Relaxed structures from a DFT study of these cases:
- an inhibitor layer of hexanethiol (bound by HexSH + OH* → C6H13S* + H2O) on amorphous Al2O3 with 7.2 OH per nm²
- a full inhibitor layer of hexanethiol (bound by HexSH + OH* → C6H13S* + H2O) on amorphous Al2O3 with 7.2 OH per nm²

They can include metastable forms and reference structures, such as a clean host or a free molecule. Learned potentials proposed many of the starting structures, and made any amorphous part.

A slab (Al36H14O61), relaxed in r2SCAN+rVV10 with the first 52 atoms held:
111
Lattice="10.3634 0 0 -0.0736 10.699 0 0 0 35" pbc="T T F"
H 0.559 4.656 6
H 9.607 0.713 6.199
H 5.632 10.403 6.731
O 0.467 5.129 6.829
O 9.748 10.666 6.761
H 9.216 6.821 7.071
O 5.081 10.394 7.52
H 5.85 3.325 7.611
H 1.074 0.032 7.696
O 8.667 6.339 7.703
O 9.895 2.857 7.856
O 7.309 9.059 7.923
O 7.394 1.112 8.008
O 5.21 2.731 8.013
O 2.407 3.369 8.13
Al 9.449 4.684 8.081
Al 1.776 5.05 8.104
O 2.843 6.349 8.106
Al 8.641 10.293 8.097
O 1.708 0.529 8.281
Al 1.059 2.227 8.485
Al 5.694 1.061 8.626
O 7.882 4.029 8.639
O 9.609 8.793 8.656
Al 8.473 2.212 8.85
Al 5.698 9.097 8.78
Al 8.071 7.672 8.858
O 3.776 9.044 9.201
Al 3.864 3.176 9.336
O 0.419 4.942 9.326
O 9.387 0.712 9.424
Al 3.141 7.388 9.432
O 4.031 1.361 9.509
O 6.329 7.542 9.528
Al 2.936 10.63 9.5
O 5.972 10.427 9.972
Al 6.879 4.149 10.114
O 0.801 2.328 10.245
O 5.134 4.168 10.174
Al 10.305 8.272 10.16
O 1.593 7.613 10.329
O 9.011 7.104 10.36
O 7.605 2.534 10.503
O 2.728 4.054 10.619
Al 0.226 0.58 10.739
O 4.096 6.629 10.674
Al 0.954 4.024 10.781
O 1.936 10.629 10.955
O 7.274 5.504 11.122
Al 5.875 6.843 11.183
O 9.971 9.604 11.252
Al 4.009 4.947 11.604
Al 5.889 10.123 11.643
Al 8.891 5.934 11.7
O 10.054 4.546 11.952
Al 8.017 1.818 12.088
Al 1.987 7.267 12.083
O 9.746 1.329 12.211
O 6.371 8.448 12.191
O 4.39 10.533 12.503
O 6.895 0.552 12.575
O 2.476 5.649 12.568
O 5.234 5.971 12.621
O 0.265 7.421 12.663
Al 2.553 10.395 12.689
O 4.514 3.568 12.769
Al 10.093 9.123 12.897
O 2.733 8.532 13.064
O 7.635 3.124 13.181
O 2.309 1.427 13.323
O 8.61 5.927 13.511
O 0.879 10.224 13.532
Al 0.4 1.205 13.711
Al 3.493 2.588 13.832
Al 6.013 3.333 13.781
Al 9.668 4.358 13.808
Al 7.059 8.504 13.871
Al 5.339 0.231 14.049
O 8.811 8.622 13.962
O 0.302 2.914 14.34
Al 2.265 5.353 14.312
Al 5.126 6.14 14.325
O 5.072 1.911 14.498
O 0.545 5.51 14.534
Al 9.956 7.036 14.46
H 1.244 3.25 14.658
O 2.624 3.738 14.799
O 6.486 7.144 14.806
O 6.617 9.989 14.785
O 9.402 0.919 14.921
O 6.045 4.714 14.917
O 3.489 6.566 14.88
Al 2.842 8.333 14.935
O 3.879 9.988 14.91
Al 7.64 5.627 15.094
O 0.977 8.044 15.174
O 8.653 4.134 15.343
Al 8.049 10.645 15.646
Al 9.172 2.509 15.863
O 8.852 6.739 15.941
H 3.881 10.059 15.882
H 0.82 8.384 16.063
H 8.572 7.587 16.345
O 7.615 1.551 16.361
O 3 8.613 16.692
O 8.499 9.407 16.78
H 6.992 1.768 17.055
O 10.123 2.464 17.289
H 3.026 7.866 17.288
H 0.31 3.204 17.543
H 8.953 9.656 17.586

A slab (Al36C24H62O57S4), relaxed in r2SCAN+rVV10 with the first 52 atoms held:
183
Lattice="10.3634 0 0 -0.0736 10.699 0 0 0 35" pbc="T T F"
H 0.559 4.656 6
H 9.607 0.713 6.199
H 5.632 10.403 6.731
O 0.467 5.129 6.829
O 9.748 10.666 6.761
H 9.216 6.821 7.071
O 5.081 10.394 7.52
H 5.85 3.325 7.611
H 1.074 0.032 7.696
O 8.667 6.339 7.703
O 9.895 2.857 7.856
O 7.309 9.059 7.923
O 7.394 1.112 8.008
O 5.21 2.731 8.013
O 2.407 3.369 8.13
Al 9.449 4.684 8.081
Al 1.776 5.05 8.104
O 2.843 6.349 8.106
Al 8.641 10.293 8.097
O 1.708 0.529 8.281
Al 1.059 2.227 8.485
Al 5.694 1.061 8.626
O 7.882 4.029 8.639
O 9.609 8.793 8.656
Al 8.473 2.212 8.85
Al 5.698 9.097 8.78
Al 8.071 7.672 8.858
O 3.776 9.044 9.201
Al 3.864 3.176 9.336
O 0.419 4.942 9.326
O 9.387 0.712 9.424
Al 3.141 7.388 9.432
O 4.031 1.361 9.509
O 6.329 7.542 9.528
Al 2.936 10.63 9.5
O 5.972 10.427 9.972
Al 6.879 4.149 10.114
O 0.801 2.328 10.245
O 5.134 4.168 10.174
Al 10.305 8.272 10.16
O 1.593 7.613 10.329
O 9.011 7.104 10.36
O 7.605 2.534 10.503
O 2.728 4.054 10.619
Al 0.226 0.58 10.739
O 4.096 6.629 10.674
Al 0.954 4.024 10.781
O 1.936 10.629 10.955
O 7.274 5.504 11.122
Al 5.875 6.843 11.183
O 9.971 9.604 11.252
Al 4.009 4.947 11.604
Al 5.897 10.115 11.646
Al 8.895 5.926 11.696
O 10.028 4.503 11.918
Al 1.968 7.219 12.041
Al 8.057 1.87 12.084
O 6.433 8.484 12.182
O 9.749 1.289 12.253
O 6.846 0.663 12.533
O 2.459 5.619 12.554
O 5.22 5.993 12.645
O 4.434 10.519 12.625
O 4.547 3.576 12.744
O 0.29 7.417 12.655
Al 2.576 10.396 12.688
Al 10.091 9.087 12.896
O 2.749 8.511 12.972
O 7.725 3.19 13.198
O 2.343 1.398 13.358
O 8.606 5.942 13.445
O 0.902 10.174 13.552
Al 0.423 1.166 13.754
Al 3.538 2.594 13.823
Al 6.065 3.481 13.762
Al 9.478 4.338 13.787
Al 7.064 8.522 13.921
Al 5.595 0.428 13.964
O 8.839 8.58 14.004
O 0.247 2.892 14.325
Al 2.201 5.294 14.289
Al 5.144 6.236 14.368
Al 9.803 6.937 14.445
O 5.159 2.021 14.5
O 0.489 5.475 14.514
H 1.181 3.236 14.617
Al 2.679 8.184 14.734
O 6.769 10.135 14.743
O 2.61 3.7 14.771
O 6.057 4.797 14.941
O 3.386 6.542 14.88
O 6.173 7.471 14.907
O 9.544 0.839 15.097
O 0.95 7.982 15.292
O 8.69 4.048 15.434
S 3.84 9.872 15.647
Al 8.133 0.023 15.806
H 0.597 8.748 15.764
Al 9.347 2.497 15.949
Al 7.529 5.286 15.936
O 8.761 6.636 15.954
H 2.875 1.27 16.231
O 7.743 1.658 16.462
H 8.573 7.424 16.515
H 1.717 10.633 16.569
C 2.826 0.266 16.661
H 0.766 4.786 16.772
H 7.164 1.971 17.164
S 8.235 9.266 17.468
H 5.391 0.325 17.63
S 0.343 2.586 17.703
H 2.962 4.008 17.718
C 0.836 4.361 17.773
H 4.683 1.922 17.899
S 6.624 5.031 17.936
H 0.202 9.736 17.999
C 3.298 0.289 18.105
C 4.691 0.885 18.264
H 2.489 5.594 18.304
C 2.234 4.526 18.352
H 0.108 4.88 18.401
H 9.576 0.351 18.501
H 3.208 9.969 18.509
C 9.607 9.963 18.474
H 8.636 6.236 18.566
H 2.57 0.88 18.672
C 7.794 5.811 19.116
H 7.284 0.795 19.184
H 6.65 2.422 19.424
H 7.262 6.645 19.58
C 5.206 0.849 19.698
H 8.837 4.021 19.708
C 6.623 1.398 19.82
H 2.217 2.967 19.842
C 2.35 4.055 19.797
H 4.508 4.019 19.913
H 9.718 8.319 19.86
C 9.584 9.406 19.885
H 5.112 10.513 20.062
C 8.289 4.846 20.18
H 4.531 1.423 20.346
H 8.598 9.588 20.327
H 1.285 9.865 20.292
H 1.519 4.481 20.375
H 3.787 5.531 20.408
C 3.662 4.442 20.468
H 0.234 0.441 20.722
H 7.429 4.394 20.685
H 10.043 5.987 20.695
C 0.302 10.053 20.742
C 7.153 1.389 21.246
C 9.17 5.554 21.203
H 8.172 1.78 21.297
H 8.62 6.404 21.628
H 7.16 0.376 21.657
H 6.527 2.003 21.901
H 10.21 3.808 21.922
C 3.725 4.011 21.929
H 3.729 2.916 21.986
H 5.866 4.252 22.195
H 0.381 8.451 22.168
C 0.303 9.545 22.178
H 1.532 1.471 22.265
C 9.646 4.654 22.335
H 2.808 4.332 22.436
H 9.701 9.78 22.644
H 2.393 9.867 22.572
C 4.934 4.57 22.667
H 4.922 5.663 22.66
H 8.776 4.219 22.844
H 1.011 5.828 22.83
C 1.43 10.125 23.029
C 1.414 0.937 23.21
C 0.146 5.396 23.348
H 0.445 1.222 23.63
H 4.959 4.242 23.708
H 9.943 6.246 23.746
H 2.189 1.301 23.887
H 1.418 9.642 24.011
H 1.212 3.672 24.116
C 0.621 4.51 24.491
H 10.136 4.094 25.04
H 1.238 5.064 25.201
